Relaxed structures from a DFT study of interstitial H in amorphous In-Ga oxide (In:Ga = 3:1)

They can include metastable forms and reference structures, such as a clean host or a free molecule. Learned potentials proposed many of the starting structures, and made any amorphous part.

A periodic cell (Ga18HIn54O108, charge +1), relaxed in HSE06:
181
Lattice="13.2113 0 0 0 13.2113 0 0 0 13.2113" pbc="T T T"
In 5.082 2.725 0.028
In 6.259 7.65 0.18
O 12.505 11.62 0.231
O 11.627 1.162 0.404
O 1.015 1.278 0.584
O 3.006 3.592 0.571
O 9.576 3.645 0.599
O 12.121 8.897 0.618
In 8.538 9.991 0.635
O 2.226 11.752 0.564
In 7.788 0.511 0.758
In 5.486 11.169 0.779
O 7.652 6.098 0.88
H 2.735 11.163 1.138
O 12.213 5.544 1.151
O 1.63 6.921 1.153
In 0.548 10.311 1.227
In 2.821 0.432 1.31
In 3.313 8.261 1.344
O 5.846 4.045 1.376
In 10.902 12.387 1.35
O 7.366 11.736 1.519
O 5.019 7.043 1.823
O 7.566 8.491 1.847
Ga 12.901 1.681 1.857
O 10.175 7.192 1.935
O 4.814 9.657 1.929
O 6.675 1.604 2.102
O 9.319 0.224 2.21
Ga 0.328 6.23 2.248
O 4.438 12.46 2.187
Ga 2.644 3.47 2.323
In 10.716 4.588 2.258
O 9.811 10.614 2.272
Ga 5.091 5.346 2.442
Ga 8.451 6.739 2.446
O 2.204 9.87 2.549
In 11.163 8.992 2.635
O 11.66 2.789 2.744
O 12.194 0.185 2.844
O 3.638 1.865 2.768
O 1.084 2.614 2.998
In 7.293 3.4 2.981
O 8.835 4.872 3.044
O 3.417 4.932 3.073
O 12.756 10.381 3.105
O 12.823 7.674 3.179
O 1.779 12.822 3.25
In 6.176 8.953 3.349
Ga 8.552 11.848 3.31
In 5.46 0.611 3.486
O 0.809 5.258 3.743
In 3.308 11.341 3.769
In 10.539 1.178 3.895
O 6.202 4.956 3.869
In 1.093 8.93 4.144
O 8.186 7.276 4.211
O 2.89 7.838 4.25
In 0.001 12.084 4.182
O 8.807 2.396 4.266
In 2.341 1.318 4.354
O 11.287 5.027 4.397
O 7.141 12.727 4.357
O 7.874 10.108 4.459
O 9.934 12.383 4.466
In 12.989 3.581 4.571
O 10.703 8.647 4.665
O 4.925 10.403 4.704
In 2.554 5.821 4.809
O 5.993 2.182 4.852
O 5.68 7.701 4.881
O 3.898 0.016 5.004
In 11.894 6.944 5.015
Ga 8.94 8.685 5.11
O 1.486 10.804 5.222
In 9.747 3.933 5.443
O 11.42 2.441 5.496
In 6.88 6.146 5.472
O 3.087 3.799 5.572
In 7.71 1.206 5.745
O 0.506 7.639 5.716
O 1.067 2.011 5.756
Ga 4.845 3.224 5.842
In 4.181 8.652 5.811
In 6.692 11.134 5.934
O 12.323 12.79 5.87
In 10.321 12.064 6.439
O 8.713 5.513 6.469
O 0.5 4.474 6.57
O 5.839 4.564 6.572
O 3.233 6.649 6.713
O 9.376 0.596 6.841
O 8.898 8.374 6.947
O 6.334 13.062 6.947
In 12.727 1.234 7.038
O 8.517 2.894 6.989
O 11.324 6.346 6.955
In 4.286 0.104 7.104
Ga 1.935 3.288 7.103
O 4.195 2.127 7.256
O 5.686 9.763 7.279
In 1.386 10.954 7.325
O 3.013 9.325 7.372
O 8.31 11.237 7.443
In 1.57 7.829 7.452
O 6.362 6.838 7.639
Ga 9.696 6.844 7.699
Ga 12.66 5.379 7.751
O 11.202 10.862 7.778
O 3.201 11.821 7.856
In 4.611 5.67 7.957
In 7.655 4.459 8.086
O 0.36 9.371 8.238
Ga 9.584 1.822 8.286
O 1.018 2.134 8.373
Ga 6.505 8.475 8.368
O 0.497 12.615 8.398
O 11.415 1.839 8.511
O 2.98 4.225 8.48
In 9.537 9.828 8.54
O 0.57 6.522 8.739
Ga 4.163 10.331 8.678
In 7.218 12.609 8.832
O 11.864 4.555 9.131
O 5.899 4.273 9.171
O 8.878 5.941 9.155
O 10.497 7.955 9.208
In 4.413 2.681 9.321
O 8.784 0.641 9.524
In 12.275 11.437 9.53
O 5.35 11.638 9.461
Ga 1.581 0.403 9.635
O 8.808 3.226 9.554
O 7.828 9.011 9.585
O 6.033 1.278 9.749
In 12.556 8.136 9.71
O 5.238 8.844 9.721
O 3.361 0.875 9.751
In 12.777 2.846 9.948
In 2.096 5.475 10.019
O 4.135 6.309 9.973
O 3.026 9.741 10.123
In 10.191 4.599 10.31
O 10.268 10.712 10.308
In 8.742 7.482 10.776
Ga 3.757 8.062 10.785
In 7.63 2.017 10.906
O 1.985 7.323 10.923
O 12.815 9.859 10.866
In 6.342 10.299 10.859
O 7.562 11.964 10.853
O 11.644 12.951 10.852
O 0.776 1.507 10.986
O 1.092 4.082 11.037
In 5.682 5.177 11.03
O 1.331 12.268 11.002
In 4.86 0.094 11.122
In 9.581 12.571 11.075
O 4.299 3.544 11.338
O 11.213 3.13 11.386
O 6.852 6.799 11.521
O 12.313 7.087 11.582
In 2.51 10.818 11.755
O 9.609 5.796 11.944
O 7.155 3.858 11.965
In 2.159 2.689 12.142
O 4.607 11.469 12.132
In 11.226 10.072 12.168
In 13.118 0.084 12.281
O 9.052 1.168 12.349
O 9.625 8.589 12.436
O 6.326 1.099 12.507
In 0.817 7.585 12.566
O 4.306 8.044 12.565
O 3.643 1.154 12.699
Ga 10.457 2.328 12.815
O 6.74 9.697 12.787
O 9.789 11.496 12.948
Ga 8.327 4.816 13.014
O 1.825 9.326 13.078
In 10.972 6.999 13.2

A periodic cell (Ga18HIn54O108, charge +1), relaxed in r2SCAN:
181
Lattice="13.2113 0 0 0 13.2113 0 0 0 13.2113" pbc="T T T"
In 5.103 2.691 0.08
In 6.321 7.591 0.142
O 12.375 11.543 0.187
O 1.784 12.072 0.193
O 11.648 1.126 0.411
O 1.02 1.482 0.575
O 3.078 3.648 0.578
O 9.598 3.612 0.625
O 12.198 8.799 0.568
In 8.544 10.007 0.604
In 7.798 0.482 0.751
In 5.46 11.115 0.82
O 7.664 6.025 0.886
O 12.252 5.472 1.126
O 1.639 6.952 1.117
In 2.767 0.381 1.217
In 0.673 10.495 1.179
O 5.845 4.075 1.409
In 3.318 8.282 1.374
In 10.874 12.398 1.352
O 7.351 11.704 1.56
O 7.657 8.427 1.74
Ga 12.885 1.706 1.853
O 5.109 7.139 1.925
O 10.232 7.101 1.945
O 6.631 1.611 2.051
O 4.423 12.496 2.1
O 9.29 0.209 2.242
Ga 0.353 6.22 2.195
Ga 2.654 3.466 2.319
In 10.741 4.569 2.273
O 4.803 9.792 2.283
O 9.817 10.574 2.253
Ga 8.506 6.665 2.428
Ga 5.081 5.375 2.459
O 2.177 9.809 2.523
In 11.207 8.978 2.574
O 3.631 1.847 2.697
O 12.216 0.166 2.82
O 11.665 2.765 2.801
O 1.102 2.608 3.036
In 7.269 3.386 3.02
O 12.777 10.381 3.027
O 8.845 4.842 3.107
O 3.4 4.966 3.057
O 12.827 7.647 3.168
O 1.799 12.76 3.195
In 6.307 8.705 3.272
Ga 8.49 11.838 3.288
In 5.413 0.654 3.483
In 3.338 11.264 3.501
O 0.789 5.247 3.705
O 6.196 5.026 3.89
In 10.605 1.094 4.028
O 8.127 7.326 4.144
In 1.073 8.909 4.125
O 2.915 7.82 4.21
In 0 12.052 4.17
In 2.339 1.289 4.33
O 8.834 2.346 4.261
O 11.291 5.028 4.393
O 7.798 10.089 4.445
O 7.066 12.708 4.367
O 9.847 12.303 4.485
In 12.999 3.57 4.576
O 10.703 8.642 4.628
O 6.038 2.276 4.791
In 2.485 5.808 4.819
O 3.942 0.153 5.045
In 11.903 6.932 5
O 5.761 7.851 5.019
Ga 8.946 8.707 5.088
O 4.507 10.639 5.137
O 1.378 10.75 5.23
In 9.735 3.936 5.418
O 3.091 3.819 5.545
In 6.887 6.179 5.513
O 11.425 2.496 5.567
In 7.704 1.214 5.741
O 0.563 7.562 5.704
O 12.159 12.96 5.675
O 1.092 2.001 5.781
Ga 4.862 3.283 5.798
In 4.1 8.532 5.86
H 4.052 11.075 5.903
In 6.759 11.158 5.997
O 0.554 4.5 6.544
O 8.731 5.55 6.454
In 10.32 12.053 6.463
O 5.851 4.599 6.586
O 3.234 6.624 6.714
O 9.407 0.627 6.812
O 8.914 8.396 6.93
In 12.733 1.223 7.032
O 8.508 2.913 6.988
O 11.358 6.366 6.961
O 6.354 13.101 6.979
Ga 1.971 3.29 7.099
In 4.288 0.217 7.224
O 4.237 2.241 7.255
O 5.737 9.788 7.324
In 1.419 10.918 7.316
In 1.534 7.791 7.501
O 3.013 9.237 7.461
O 8.369 11.254 7.467
O 3.379 11.666 7.537
Ga 12.669 5.339 7.738
O 6.381 6.839 7.679
Ga 9.713 6.851 7.679
O 11.29 10.903 7.802
In 4.608 5.672 8.002
In 7.66 4.476 8.099
O 0.539 12.679 8.159
Ga 9.607 1.836 8.274
O 0.351 9.377 8.287
O 1.044 2.149 8.397
Ga 6.553 8.483 8.391
O 11.433 1.777 8.548
O 2.962 4.25 8.512
In 9.614 9.845 8.562
Ga 4.217 10.309 8.684
O 0.552 6.478 8.769
In 7.237 12.63 8.857
O 11.867 4.474 9.083
O 8.905 5.943 9.143
O 5.903 4.288 9.196
O 10.508 7.952 9.204
In 4.406 2.705 9.343
Ga 1.577 0.451 9.497
O 8.82 0.649 9.521
O 3.419 0.755 9.502
O 5.341 11.667 9.491
O 8.821 3.233 9.558
O 7.875 9.039 9.599
In 12.457 11.415 9.587
O 6.042 1.29 9.742
In 12.56 8.087 9.747
O 5.27 8.834 9.748
In 12.788 2.783 9.99
O 4.121 6.328 10.022
In 2.071 5.496 10.092
O 3.07 9.784 10.147
In 10.23 4.596 10.305
O 10.383 10.708 10.323
O 1.211 12.127 10.616
In 8.784 7.475 10.761
Ga 3.747 8.093 10.829
O 7.623 11.943 10.844
In 7.651 2.013 10.912
O 1.964 7.384 10.943
In 6.355 10.31 10.878
O 11.745 12.97 10.869
O 0.891 1.446 10.989
O 12.895 9.747 10.977
In 4.87 0.088 11.11
O 1.04 4.078 11.061
In 5.664 5.17 11.067
In 9.672 12.591 11.052
O 4.28 3.536 11.344
O 11.236 3.124 11.406
O 6.881 6.791 11.482
O 12.326 6.96 11.552
In 2.481 10.921 11.733
O 9.604 5.761 11.945
O 7.129 3.825 12
In 2.135 2.738 12.2
In 11.233 10.06 12.2
O 4.59 11.474 12.169
O 9.075 1.167 12.344
In 0.065 13.202 12.32
O 9.633 8.566 12.442
O 6.339 1.066 12.495
O 3.639 1.16 12.624
In 0.747 7.769 12.571
O 4.342 8.001 12.621
Ga 10.492 2.3 12.829
O 6.686 9.697 12.828
O 9.723 11.532 12.931
Ga 8.352 4.755 13.014
O 1.95 9.393 13.097
In 11.008 6.93 13.183

A periodic cell (Ga18HIn54O108, charge +1), relaxed in HSE06:
181
Lattice="13.2113 0 0 0 13.2113 0 0 0 13.2113" pbc="T T T"
In 5.064 2.735 0.035
In 6.322 7.606 0.131
O 12.384 11.544 0.191
O 1.81 12.04 0.243
O 11.647 1.123 0.415
O 1.018 1.447 0.583
O 3.037 3.638 0.584
O 9.62 3.625 0.594
O 12.195 8.814 0.561
In 8.547 10.009 0.606
In 7.787 0.513 0.779
In 5.486 11.127 0.809
O 7.657 6.035 0.869
O 12.232 5.499 1.141
O 1.634 6.94 1.114
In 2.784 0.374 1.212
In 0.661 10.468 1.174
In 3.315 8.268 1.326
In 10.878 12.39 1.345
O 5.832 4.042 1.407
O 7.361 11.723 1.546
O 7.628 8.442 1.725
Ga 12.886 1.682 1.86
O 5.086 7.123 1.894
O 10.21 7.152 1.912
O 6.679 1.599 2.136
O 4.442 12.495 2.104
O 9.306 0.204 2.238
Ga 0.35 6.22 2.207
O 4.806 9.784 2.24
Ga 2.655 3.443 2.333
In 10.748 4.548 2.261
O 9.812 10.58 2.26
Ga 5.088 5.363 2.444
Ga 8.506 6.663 2.411
O 2.165 9.75 2.512
In 11.211 8.98 2.571
O 3.613 1.816 2.7
O 12.215 0.154 2.833
O 11.672 2.759 2.787
O 1.102 2.584 3.046
In 7.278 3.395 3.033
O 12.777 10.377 3.014
O 8.859 4.845 3.054
O 3.428 4.925 3.079
O 12.825 7.641 3.177
O 1.816 12.712 3.236
In 6.296 8.7 3.259
Ga 8.507 11.849 3.293
In 3.352 11.205 3.411
In 5.414 0.656 3.511
O 0.813 5.227 3.698
O 6.231 5.046 3.856
In 10.598 1.109 3.992
O 8.11 7.33 4.122
In 1.067 8.889 4.143
In 13.206 12.026 4.179
In 2.329 1.25 4.333
O 8.847 2.366 4.276
O 2.895 7.808 4.257
O 11.295 5.015 4.391
O 7.077 12.703 4.385
O 7.795 10.087 4.452
O 9.85 12.337 4.503
In 13.008 3.563 4.577
O 10.691 8.616 4.608
O 6.051 2.279 4.821
In 2.508 5.792 4.817
In 11.888 6.923 5.002
O 5.735 7.842 4.987
O 3.965 0.21 5.075
Ga 8.94 8.697 5.073
O 4.444 10.634 5.096
O 1.3 10.702 5.267
In 9.762 3.925 5.439
O 11.437 2.473 5.538
In 6.878 6.184 5.5
O 3.103 3.822 5.591
In 7.716 1.219 5.742
O 0.534 7.54 5.709
O 12.198 12.926 5.713
O 1.104 1.995 5.781
Ga 4.865 3.26 5.84
H 4.002 11.089 5.844
In 4.103 8.539 5.866
In 6.795 11.167 6.011
O 8.718 5.544 6.435
In 10.336 12.079 6.473
O 0.529 4.477 6.562
O 5.851 4.61 6.572
O 3.231 6.62 6.718
O 9.377 0.614 6.846
O 8.927 8.395 6.914
In 12.752 1.218 7.031
O 8.541 2.918 6.992
O 11.34 6.339 6.955
O 6.364 13.098 6.993
Ga 1.959 3.297 7.111
In 4.303 0.204 7.22
O 4.28 2.221 7.297
O 5.738 9.807 7.292
In 1.402 10.91 7.331
In 1.537 7.785 7.476
O 3.021 9.234 7.466
O 8.373 11.258 7.482
O 6.357 6.866 7.648
O 3.348 11.686 7.562
Ga 9.706 6.854 7.671
Ga 12.667 5.349 7.75
O 11.274 10.919 7.816
In 4.611 5.674 7.989
In 7.671 4.47 8.082
O 0.536 12.658 8.214
Ga 9.61 1.831 8.292
O 0.36 9.346 8.265
O 1.044 2.137 8.399
Ga 6.541 8.501 8.371
O 11.441 1.786 8.527
O 2.972 4.245 8.52
In 9.61 9.848 8.561
Ga 4.204 10.324 8.687
O 0.562 6.487 8.766
In 7.241 12.639 8.866
O 11.871 4.488 9.103
O 8.905 5.941 9.13
O 5.915 4.296 9.171
O 10.506 7.958 9.193
In 4.415 2.71 9.362
Ga 1.581 0.448 9.532
O 8.815 0.656 9.545
O 5.344 11.67 9.489
O 3.415 0.777 9.555
O 8.82 3.23 9.556
O 7.87 9.03 9.579
In 12.416 11.449 9.592
In 12.556 8.106 9.728
O 5.269 8.859 9.729
O 6.044 1.299 9.782
In 12.786 2.791 9.98
O 4.138 6.335 10.004
In 2.09 5.492 10.083
O 3.081 9.795 10.17
In 10.221 4.589 10.299
O 10.343 10.721 10.323
In 8.788 7.482 10.747
O 1.222 12.149 10.681
Ga 3.752 8.096 10.818
O 7.608 11.951 10.844
In 7.654 2.022 10.93
O 12.851 9.784 10.922
In 6.36 10.316 10.862
O 11.72 12.96 10.894
O 0.853 1.453 10.998
O 1.066 4.069 11.044
In 5.701 5.188 11.029
O 1.99 7.355 10.961
In 4.872 0.106 11.127
In 9.649 12.584 11.07
O 4.315 3.577 11.342
O 11.225 3.11 11.387
O 6.889 6.809 11.479
O 12.331 7.008 11.552
In 2.495 10.927 11.755
O 9.621 5.779 11.926
O 7.165 3.857 11.967
In 2.088 2.725 12.222
In 11.231 10.066 12.185
O 4.592 11.508 12.184
In 0.061 13.187 12.324
O 9.061 1.163 12.364
O 9.635 8.576 12.425
O 6.327 1.11 12.534
O 3.624 1.184 12.623
In 0.762 7.737 12.569
O 4.354 8.025 12.608
Ga 10.495 2.29 12.818
O 6.697 9.715 12.809
O 9.738 11.513 12.936
Ga 8.372 4.775 13.002
O 1.926 9.38 13.078
In 11.007 6.957 13.175

A periodic cell (Ga18HIn54O108, charge -1), relaxed in r2SCAN:
181
Lattice="13.2113 0 0 0 13.2113 0 0 0 13.2113" pbc="T T T"
In 4.689 2.949 0.069
In 6.268 7.653 0.206
O 12.323 11.499 0.209
O 1.737 12.122 0.219
O 11.479 1.079 0.471
O 0.842 1.466 0.631
O 12.194 8.737 0.552
O 9.554 3.644 0.653
O 2.715 3.801 0.711
In 8.542 9.876 0.783
In 5.656 11.399 0.761
In 7.781 0.217 0.861
O 7.633 5.987 0.957
O 12.282 5.456 1.08
O 1.648 6.997 1.065
In 3.321 8.384 1.235
In 0.689 10.542 1.217
In 2.679 0.44 1.272
O 5.759 4.066 1.361
In 10.834 12.283 1.447
O 4.925 7.079 1.728
Ga 12.733 1.669 1.914
O 7.565 8.313 1.906
O 4.756 9.871 1.911
O 10.207 7.003 1.958
O 6.701 1.606 2.068
Ga 0.41 6.186 2.125
O 4.412 12.618 2.087
O 7.285 11.041 2.221
O 9.224 0.036 2.345
In 10.756 4.621 2.257
O 9.966 10.422 2.259
Ga 5.109 5.429 2.437
Ga 2.44 3.621 2.517
Ga 8.434 6.652 2.535
O 2.189 9.818 2.532
In 11.282 8.853 2.589
O 3.507 1.933 2.731
O 11.553 2.765 2.826
O 12.148 0.117 2.877
In 7.298 3.396 2.949
O 12.804 10.321 3.034
O 0.964 2.461 3.139
O 8.919 4.784 3.21
O 12.898 7.541 3.2
O 1.775 12.659 3.217
O 3.573 4.895 3.252
In 6.293 9.275 3.298
O 1.017 5.024 3.449
In 3.479 11.234 3.424
In 5.394 0.734 3.464
Ga 8.482 11.756 3.497
O 6.401 5.172 3.728
In 10.56 1.051 4.119
In 1.113 8.897 4.133
O 2.967 7.899 4.234
In 13.163 11.99 4.218
In 2.277 1.189 4.33
O 8.809 2.303 4.265
O 8.435 7.239 4.31
O 11.389 5.043 4.41
O 9.935 12.213 4.54
O 7.078 12.787 4.451
In 12.98 3.549 4.598
O 10.855 8.695 4.706
O 7.973 10.129 4.672
O 4.947 10.502 4.708
O 5.955 2.341 4.787
In 2.517 5.904 4.822
O 5.836 7.893 4.806
O 3.931 0.079 4.992
In 11.927 6.939 5.074
Ga 9.079 8.715 5.171
In 9.691 3.97 5.329
O 1.22 10.68 5.325
In 6.919 6.27 5.461
O 11.399 2.493 5.582
O 3.015 3.912 5.628
O 0.707 7.316 5.648
O 12.145 12.953 5.727
In 7.632 1.261 5.754
Ga 4.772 3.32 5.81
In 4.251 8.699 5.786
O 1.153 1.917 5.872
In 6.669 11.21 6.001
O 5.819 4.66 6.503
O 8.753 5.543 6.5
In 10.283 12.049 6.544
O 0.462 4.415 6.558
O 3.332 6.723 6.691
O 9.379 0.64 6.792
O 8.436 2.914 6.944
O 11.382 6.44 7.04
O 8.976 8.418 7.007
O 6.283 13.141 6.996
In 4.211 0.177 7.106
In 12.702 1.237 7.058
Ga 1.943 3.268 7.126
O 4.139 2.223 7.244
O 5.675 9.817 7.296
O 3.012 9.35 7.354
In 1.319 10.929 7.383
In 1.626 7.781 7.466
O 8.313 11.29 7.53
O 6.381 6.911 7.637
Ga 9.707 6.856 7.743
Ga 12.669 5.34 7.769
O 3.137 11.855 7.836
O 11.253 10.894 7.885
In 4.613 5.719 7.963
In 7.631 4.499 8.051
O 0.33 9.255 8.198
O 0.394 12.7 8.249
Ga 9.552 1.849 8.252
Ga 6.493 8.538 8.405
O 0.971 2.176 8.456
O 2.937 4.273 8.516
O 11.372 1.791 8.551
In 9.549 9.858 8.62
O 0.611 6.451 8.744
Ga 4.113 10.376 8.666
In 7.182 12.665 8.857
O 11.789 4.522 9.104
O 5.87 4.335 9.157
O 8.832 5.974 9.182
In 4.342 2.775 9.349
O 10.465 7.967 9.287
O 5.286 11.699 9.447
O 8.77 0.678 9.53
O 8.799 3.257 9.479
Ga 1.468 0.496 9.553
O 3.28 0.917 9.635
O 7.802 9.074 9.632
O 5.982 1.359 9.669
In 12.558 8.081 9.707
O 5.197 8.92 9.722
In 12.317 11.509 9.663
In 12.669 2.815 9.995
O 4.107 6.405 9.952
In 2.097 5.479 10.132
O 2.956 9.824 10.109
In 10.144 4.619 10.325
O 10.226 10.75 10.4
O 1.12 12.179 10.687
In 7.597 2.094 10.848
In 8.749 7.522 10.8
Ga 3.689 8.149 10.774
O 1.935 7.384 10.941
O 12.769 9.789 10.914
In 6.272 10.351 10.927
O 7.464 12.053 10.881
In 4.718 0.118 10.961
O 0.697 1.473 11.039
In 5.676 5.275 11.026
O 11.588 12.997 10.968
O 0.927 4.125 11.06
In 9.51 12.608 11.16
O 4.177 3.781 11.339
O 11.109 3.11 11.43
O 6.858 6.879 11.538
O 12.305 6.973 11.516
In 2.455 10.977 11.737
O 7.205 3.953 11.844
O 9.586 5.798 11.965
O 4.533 11.572 12.108
In 11.156 10.058 12.228
O 5.957 1.435 12.288
In 1.801 2.784 12.345
O 8.879 1.209 12.378
In 13.16 13.199 12.375
O 4.339 8.141 12.506
O 9.612 8.553 12.508
In 0.705 7.789 12.555
O 3.401 1.326 12.682
Ga 10.357 2.275 12.861
O 6.754 9.733 12.851
H 6.068 0.731 12.961
Ga 8.324 4.788 13.024
O 9.587 11.524 13.039
O 1.868 9.448 13.054
In 11.002 6.915 13.175

A periodic cell (Ga18HIn54O108, charge -1), relaxed in HSE06:
181
Lattice="13.2113 0 0 0 13.2113 0 0 0 13.2113" pbc="T T T"
In 4.633 2.997 0.047
In 6.272 7.656 0.198
O 12.333 11.495 0.221
O 1.757 12.112 0.254
O 11.466 1.068 0.47
O 12.2 8.736 0.543
O 9.579 3.659 0.624
O 0.819 1.44 0.65
O 2.652 3.821 0.725
In 8.547 9.873 0.786
In 5.691 11.427 0.762
In 7.752 0.245 0.864
O 7.634 5.976 0.946
O 12.279 5.471 1.093
O 1.649 7.013 1.07
In 3.333 8.394 1.21
In 0.698 10.537 1.22
In 2.68 0.447 1.28
O 5.718 4.06 1.358
In 10.825 12.269 1.435
O 4.914 7.071 1.699
Ga 12.713 1.649 1.922
O 10.207 7.01 1.935
O 7.554 8.307 1.885
O 4.768 9.89 1.897
O 6.714 1.622 2.11
Ga 0.418 6.19 2.13
O 4.415 12.635 2.096
In 10.755 4.616 2.244
O 9.991 10.405 2.238
O 7.298 11.005 2.247
O 9.212 0.018 2.323
Ga 5.088 5.429 2.43
Ga 2.418 3.625 2.533
Ga 8.44 6.654 2.514
O 2.199 9.797 2.53
In 11.3 8.845 2.577
O 3.471 1.936 2.744
O 11.53 2.757 2.803
O 12.128 0.102 2.885
In 7.286 3.417 2.951
O 12.822 10.315 3.03
O 0.938 2.459 3.161
O 8.92 4.781 3.188
O 12.908 7.541 3.206
O 3.559 4.899 3.26
In 6.303 9.279 3.292
O 1.78 12.637 3.252
In 3.503 11.212 3.372
In 5.385 0.753 3.475
O 1.013 5.025 3.459
Ga 8.464 11.775 3.506
O 6.388 5.172 3.715
In 10.536 1.069 4.07
In 1.115 8.894 4.14
In 13.159 11.974 4.224
In 2.259 1.178 4.331
O 8.799 2.311 4.267
O 8.404 7.247 4.287
O 2.952 7.9 4.277
O 11.384 5.03 4.408
O 9.914 12.258 4.548
O 7.067 12.791 4.46
In 12.968 3.545 4.608
O 10.846 8.653 4.677
O 7.983 10.133 4.688
O 4.937 10.507 4.699
O 5.951 2.335 4.817
In 2.521 5.901 4.835
O 5.826 7.907 4.796
O 3.935 0.123 4.994
In 11.931 6.924 5.069
Ga 9.078 8.702 5.158
In 9.69 3.963 5.322
In 6.902 6.276 5.444
O 1.168 10.647 5.352
O 11.393 2.463 5.548
O 3.019 3.913 5.654
O 0.696 7.302 5.653
In 7.635 1.262 5.752
Ga 4.769 3.311 5.84
In 4.252 8.713 5.785
O 12.172 12.911 5.761
O 1.165 1.9 5.889
In 6.676 11.204 6.003
O 5.813 4.671 6.495
O 8.738 5.539 6.476
In 10.284 12.066 6.54
O 0.442 4.386 6.577
O 3.321 6.718 6.703
O 9.331 0.617 6.833
O 8.459 2.916 6.932
O 11.376 6.41 7.026
O 9.004 8.413 6.993
O 6.288 13.127 7
In 4.226 0.172 7.079
In 12.721 1.214 7.061
Ga 1.938 3.262 7.139
O 4.151 2.208 7.271
O 5.675 9.825 7.29
O 3.02 9.349 7.361
In 1.33 10.928 7.391
In 1.623 7.786 7.452
O 8.308 11.277 7.532
O 6.364 6.929 7.615
Ga 9.71 6.851 7.731
Ga 12.674 5.346 7.781
O 3.148 11.865 7.828
O 11.228 10.912 7.887
In 7.641 4.492 8.029
In 4.616 5.724 7.957
O 0.347 9.254 8.204
Ga 9.554 1.842 8.26
O 0.406 12.677 8.29
Ga 6.487 8.544 8.399
O 11.381 1.798 8.524
O 0.973 2.155 8.468
O 2.945 4.266 8.527
In 9.549 9.853 8.614
O 0.619 6.464 8.743
Ga 4.116 10.385 8.672
In 7.207 12.658 8.845
O 5.884 4.34 9.131
O 11.802 4.53 9.124
O 8.842 5.964 9.164
O 10.473 7.964 9.275
In 4.349 2.778 9.363
O 5.301 11.699 9.446
O 8.797 3.249 9.464
Ga 1.475 0.498 9.591
O 8.771 0.678 9.551
O 7.81 9.052 9.617
O 3.281 0.938 9.702
O 5.996 1.37 9.677
In 12.556 8.096 9.701
O 5.211 8.936 9.726
In 12.293 11.515 9.656
O 4.128 6.411 9.94
In 12.671 2.816 9.986
In 2.116 5.476 10.133
O 2.98 9.835 10.131
In 10.137 4.603 10.31
O 10.207 10.745 10.393
O 1.14 12.194 10.735
In 8.765 7.522 10.789
Ga 3.702 8.15 10.774
In 4.76 0.105 10.933
In 7.602 2.094 10.852
O 12.742 9.81 10.885
In 6.284 10.351 10.928
O 7.466 12.043 10.86
O 0.957 4.108 11.047
In 5.719 5.28 10.991
O 1.969 7.36 10.965
O 11.577 12.967 10.983
O 0.657 1.474 11.057
In 9.5 12.592 11.168
O 4.221 3.822 11.325
O 11.097 3.091 11.407
O 6.88 6.874 11.543
O 12.329 7.006 11.518
O 7.25 3.965 11.814
In 2.479 10.992 11.756
O 9.614 5.806 11.94
O 4.543 11.602 12.114
In 11.158 10.06 12.22
O 5.917 1.46 12.287
O 8.866 1.206 12.384
In 1.738 2.775 12.385
In 13.154 13.178 12.379
O 4.357 8.163 12.502
O 9.624 8.55 12.494
In 0.726 7.785 12.557
O 3.363 1.381 12.725
Ga 10.356 2.266 12.85
O 6.766 9.74 12.845
H 6.003 0.788 12.983
Ga 8.35 4.805 13.003
O 1.866 9.455 13.046
O 9.607 11.495 13.027
In 11.016 6.928 13.163
